Relaxed surfaces of CrTaO4 (Pbcn)

Miller indices refer to the conventional cell with roughly a = 4.5 Å, b = 11.5 Å, c = 4.8 Å. A slab's termination, or an adsorbate's site, needn't be the most stable one. Unless it was free, the lattice is the bulk crystal's, which may come from another functional.

A (001) slab (8 Cr, 32 O and 8 Ta atoms), relaxed in RPBE:
48
Lattice="4.594 0 0 0 11.6956 0 0 0 23.9856" pbc="T T F"
O 0.473 2.431 7.293
O 1.824 8.279 7.293
O 1.11 5.298 7.463
O 1.187 11.146 7.463
Cr 0.037 0.852 8.29
Cr 2.26 6.7 8.29
Ta 0.203 3.969 8.363
Ta 2.094 9.817 8.363
O 3.316 5.117 8.992
O 3.575 10.964 8.992
O 3.414 2.186 9.176
O 3.477 8.034 9.176
O 1.063 0.772 9.917
O 1.231 3.677 9.936
O 1.234 6.62 9.917
O 1.066 9.524 9.936
Cr 2.322 5.143 10.718
Cr 4.569 10.991 10.718
Ta 2.381 2.021 10.766
Ta 4.51 7.869 10.766
O 3.462 0.695 11.612
O 3.298 3.619 11.591
O 3.429 6.542 11.612
O 3.593 9.466 11.591
O 1.001 2.23 12.396
O 1.165 5.154 12.375
O 1.296 8.078 12.396
O 1.132 11.002 12.375
Ta 0.084 3.828 13.22
Ta 2.213 9.676 13.22
Cr 0.025 0.706 13.269
Cr 2.272 6.554 13.269
O 3.528 2.172 14.051
O 3.36 5.077 14.071
O 3.363 8.02 14.051
O 3.531 10.924 14.071
O 1.117 3.663 14.811
O 1.18 9.51 14.811
O 1.019 0.732 14.995
O 1.278 6.58 14.995
Ta 2.5 1.879 15.624
Ta 4.391 7.727 15.624
Cr 2.334 4.997 15.697
Cr 4.557 10.845 15.697
O 3.406 0.551 16.524
O 3.485 6.399 16.524
O 2.769 3.417 16.695
O 4.122 9.265 16.695

A (001) slab with C added as an adsorbate (1 C, 16 Cr, 64 O and 16 Ta atoms, net moment 2 μB), relaxed in RPBE with the first 56 atoms held:
97
Lattice="9.188 0 0 0 11.6956 0 0 0 23.9856" pbc="T T F"
O 0.473 2.431 6.043
O 5.067 2.431 6.043
O 1.824 8.279 6.043
O 6.418 8.279 6.043
O 1.11 5.298 6.213
O 5.704 5.298 6.213
O 1.187 11.146 6.213
O 5.781 11.146 6.213
Cr 0.037 0.852 7.04
Cr 4.632 0.852 7.04
Cr 2.26 6.7 7.04
Cr 6.854 6.7 7.04
Ta 0.203 3.969 7.113
Ta 4.797 3.969 7.113
Ta 2.094 9.817 7.113
Ta 6.688 9.817 7.113
O 3.316 5.117 7.742
O 7.91 5.117 7.742
O 3.575 10.964 7.742
O 8.169 10.964 7.742
O 3.414 2.186 7.926
O 8.008 2.186 7.926
O 3.477 8.034 7.926
O 8.071 8.034 7.926
O 1.063 0.772 8.667
O 5.657 0.772 8.667
O 1.231 3.677 8.686
O 5.825 3.677 8.686
O 1.234 6.62 8.667
O 5.828 6.62 8.667
O 1.066 9.524 8.686
O 5.66 9.524 8.686
Ta 2.381 2.021 9.516
Ta 6.975 2.021 9.516
Cr 2.322 5.143 9.468
Cr 6.916 5.143 9.468
Ta 4.51 7.869 9.516
Ta 9.104 7.869 9.516
Cr 4.569 10.991 9.468
Cr 9.163 10.991 9.468
O 3.298 3.619 10.341
O 7.892 3.619 10.341
O 3.593 9.466 10.341
O 8.187 9.466 10.341
O 3.462 0.695 10.362
O 8.056 0.695 10.362
O 3.429 6.542 10.362
O 8.023 6.542 10.362
O 1.001 2.23 11.146
O 5.595 2.23 11.146
O 1.165 5.154 11.125
O 5.759 5.154 11.125
O 1.296 8.078 11.146
O 5.89 8.078 11.146
O 1.132 11.002 11.125
O 5.726 11.002 11.125
Ta 9.162 3.825 11.822
Cr 0.042 0.723 12.037
Cr 4.617 0.713 11.989
Ta 4.663 3.823 12.026
Cr 2.284 6.579 12.014
Ta 2.252 9.674 11.951
Ta 6.823 9.67 11.979
Cr 6.835 6.551 12.107
O 3.469 2.135 12.673
O 3.396 8.045 12.67
O 8.119 2.209 12.816
O 7.994 8.013 12.837
O 8.181 10.962 12.777
O 3.343 5.102 12.943
O 8.046 5.07 12.925
O 3.518 10.952 12.887
O 5.674 3.476 13.501
O 1.033 3.718 13.608
O 1.213 9.542 13.563
O 5.936 9.728 13.58
O 5.717 6.701 13.715
O 1.1 0.776 13.769
O 5.337 0.794 13.93
O 1.614 6.786 13.953
Ta 2.81 1.467 14.378
Ta 6.954 1.919 14.354
Ta 4.084 7.317 14.363
Ta 9.149 7.909 14.357
Cr 9.144 10.937 14.428
Cr 4.567 10.652 14.52
C 0.56 4.34 14.707
Cr 2.414 4.823 14.669
Cr 7.986 4.827 14.909
O 7.928 0.551 15.159
O 2.893 3.067 15.325
O 4.143 8.917 15.297
O 8.324 6.611 15.401
O 8.749 9.381 15.45
O 3.341 0.099 15.519
O 7.175 3.266 15.626
O 3.524 5.934 15.591

A (001) slab with C added as an adsorbate (1 C, 16 Cr, 64 O and 16 Ta atoms, net moment 2 μB), relaxed in RPBE with the first 56 atoms held:
97
Lattice="9.188 0 0 0 11.6956 0 0 0 23.9856" pbc="T T F"
O 0.473 2.431 6.043
O 5.067 2.431 6.043
O 1.824 8.279 6.043
O 6.418 8.279 6.043
O 1.11 5.298 6.213
O 5.704 5.298 6.213
O 1.187 11.146 6.213
O 5.781 11.146 6.213
Cr 0.037 0.852 7.04
Cr 4.632 0.852 7.04
Cr 2.26 6.7 7.04
Cr 6.854 6.7 7.04
Ta 0.203 3.969 7.113
Ta 4.797 3.969 7.113
Ta 2.094 9.817 7.113
Ta 6.688 9.817 7.113
O 3.316 5.117 7.742
O 7.91 5.117 7.742
O 3.575 10.964 7.742
O 8.169 10.964 7.742
O 3.414 2.186 7.926
O 8.008 2.186 7.926
O 3.477 8.034 7.926
O 8.071 8.034 7.926
O 1.063 0.772 8.667
O 5.657 0.772 8.667
O 1.231 3.677 8.686
O 5.825 3.677 8.686
O 1.234 6.62 8.667
O 5.828 6.62 8.667
O 1.066 9.524 8.686
O 5.66 9.524 8.686
Ta 2.381 2.021 9.516
Ta 6.975 2.021 9.516
Cr 2.322 5.143 9.468
Cr 6.916 5.143 9.468
Ta 4.51 7.869 9.516
Ta 9.104 7.869 9.516
Cr 4.569 10.991 9.468
Cr 9.163 10.991 9.468
O 3.298 3.619 10.341
O 7.892 3.619 10.341
O 3.593 9.466 10.341
O 8.187 9.466 10.341
O 3.462 0.695 10.362
O 8.056 0.695 10.362
O 3.429 6.542 10.362
O 8.023 6.542 10.362
O 1.001 2.23 11.146
O 5.595 2.23 11.146
O 1.165 5.154 11.125
O 5.759 5.154 11.125
O 1.296 8.078 11.146
O 5.89 8.078 11.146
O 1.132 11.002 11.125
O 5.726 11.002 11.125
Ta 2.319 9.705 11.831
Cr 4.637 0.732 12
Ta 0.086 3.82 11.987
Ta 4.616 3.87 11.99
Cr 2.305 6.512 12.012
Cr 6.861 6.549 12.039
Ta 6.827 9.716 12.007
Cr 0.004 0.701 12.05
O 8.071 10.954 12.745
O 3.528 2.176 12.81
O 8.115 2.164 12.831
O 3.398 5.104 12.793
O 3.348 8.018 12.808
O 7.956 8.055 12.767
O 3.524 10.899 12.813
O 7.951 5.079 12.877
O 5.693 3.626 13.563
O 1.111 3.708 13.561
O 5.753 9.474 13.579
O 1.263 9.603 13.581
O 5.595 0.683 13.744
O 1.235 6.55 13.72
O 1.001 0.785 13.81
O 5.992 6.564 13.914
Ta 0.168 8.128 14.023
Ta 7.066 1.787 14.386
Ta 2.522 1.864 14.408
Ta 4.397 7.672 14.382
Cr 6.881 4.821 14.469
Cr 4.551 10.788 14.45
Cr 2.022 5.014 14.796
Cr 0.095 10.947 14.761
O 3.432 0.525 15.285
O 3.402 6.411 15.271
O 7.937 0.535 15.4
O 4.099 9.212 15.445
O 7.18 3.296 15.529
O 2.706 3.378 15.506
O 8.78 8.971 15.523
C 0.511 5.322 15.688
O 8.554 5.683 15.831

A (001) slab (16 Cr, 64 O and 16 Ta atoms), relaxed in RPBE with the first 56 atoms held:
96
Lattice="9.188 0 0 0 11.6956 0 0 0 23.9856" pbc="T T F"
O 0.473 2.431 6.043
O 5.067 2.431 6.043
O 1.824 8.279 6.043
O 6.418 8.279 6.043
O 1.11 5.298 6.213
O 5.704 5.298 6.213
O 1.187 11.146 6.213
O 5.781 11.146 6.213
Cr 0.037 0.852 7.04
Cr 4.632 0.852 7.04
Cr 2.26 6.7 7.04
Cr 6.854 6.7 7.04
Ta 0.203 3.969 7.113
Ta 4.797 3.969 7.113
Ta 2.094 9.817 7.113
Ta 6.688 9.817 7.113
O 3.316 5.117 7.742
O 7.91 5.117 7.742
O 3.575 10.964 7.742
O 8.169 10.964 7.742
O 3.414 2.186 7.926
O 8.008 2.186 7.926
O 3.477 8.034 7.926
O 8.071 8.034 7.926
O 1.063 0.772 8.667
O 5.657 0.772 8.667
O 1.231 3.677 8.686
O 5.825 3.677 8.686
O 1.234 6.62 8.667
O 5.828 6.62 8.667
O 1.066 9.524 8.686
O 5.66 9.524 8.686
Ta 2.381 2.021 9.516
Ta 6.975 2.021 9.516
Cr 2.322 5.143 9.468
Cr 6.916 5.143 9.468
Ta 4.51 7.869 9.516
Ta 9.104 7.869 9.516
Cr 4.569 10.991 9.468
Cr 9.163 10.991 9.468
O 3.298 3.619 10.341
O 7.892 3.619 10.341
O 3.593 9.466 10.341
O 8.187 9.466 10.341
O 3.462 0.695 10.362
O 8.056 0.695 10.362
O 3.429 6.542 10.362
O 8.023 6.542 10.362
O 1.001 2.23 11.146
O 5.595 2.23 11.146
O 1.165 5.154 11.125
O 5.759 5.154 11.125
O 1.296 8.078 11.146
O 5.89 8.078 11.146
O 1.132 11.002 11.125
O 5.726 11.002 11.125
Ta 0.035 3.837 11.882
Cr 0.025 0.699 12.012
Cr 4.609 0.698 12.009
Ta 4.702 3.815 12.035
Cr 2.288 6.56 12.013
Ta 2.241 9.672 11.954
Ta 6.801 9.666 11.961
Cr 6.831 6.558 12.071
O 8.097 2.158 12.748
O 3.465 2.126 12.782
O 3.308 5.025 12.839
O 7.965 5.132 12.789
O 3.361 8.038 12.794
O 7.962 8.044 12.806
O 8.139 10.935 12.787
O 3.51 10.923 12.851
O 5.792 9.555 13.539
O 5.663 3.442 13.564
O 1.181 9.505 13.583
O 5.571 0.686 13.731
O 0.713 3.916 13.748
O 1.321 6.64 13.71
O 5.827 6.696 13.706
O 1.015 0.772 13.772
Ta 7.022 1.913 14.295
Ta 9.09 7.911 14.314
Ta 2.587 1.722 14.416
Ta 4.375 7.658 14.39
Cr 9.094 10.912 14.442
Cr 2.295 5.035 14.466
Cr 4.592 10.781 14.469
Cr 8.303 4.767 14.634
O 7.906 0.539 15.197
O 3.441 6.335 15.312
O 3.458 0.445 15.401
O 2.67 3.34 15.35
O 8.396 6.499 15.353
O 8.665 9.362 15.447
O 7.581 3.314 15.478
O 4.227 9.214 15.484
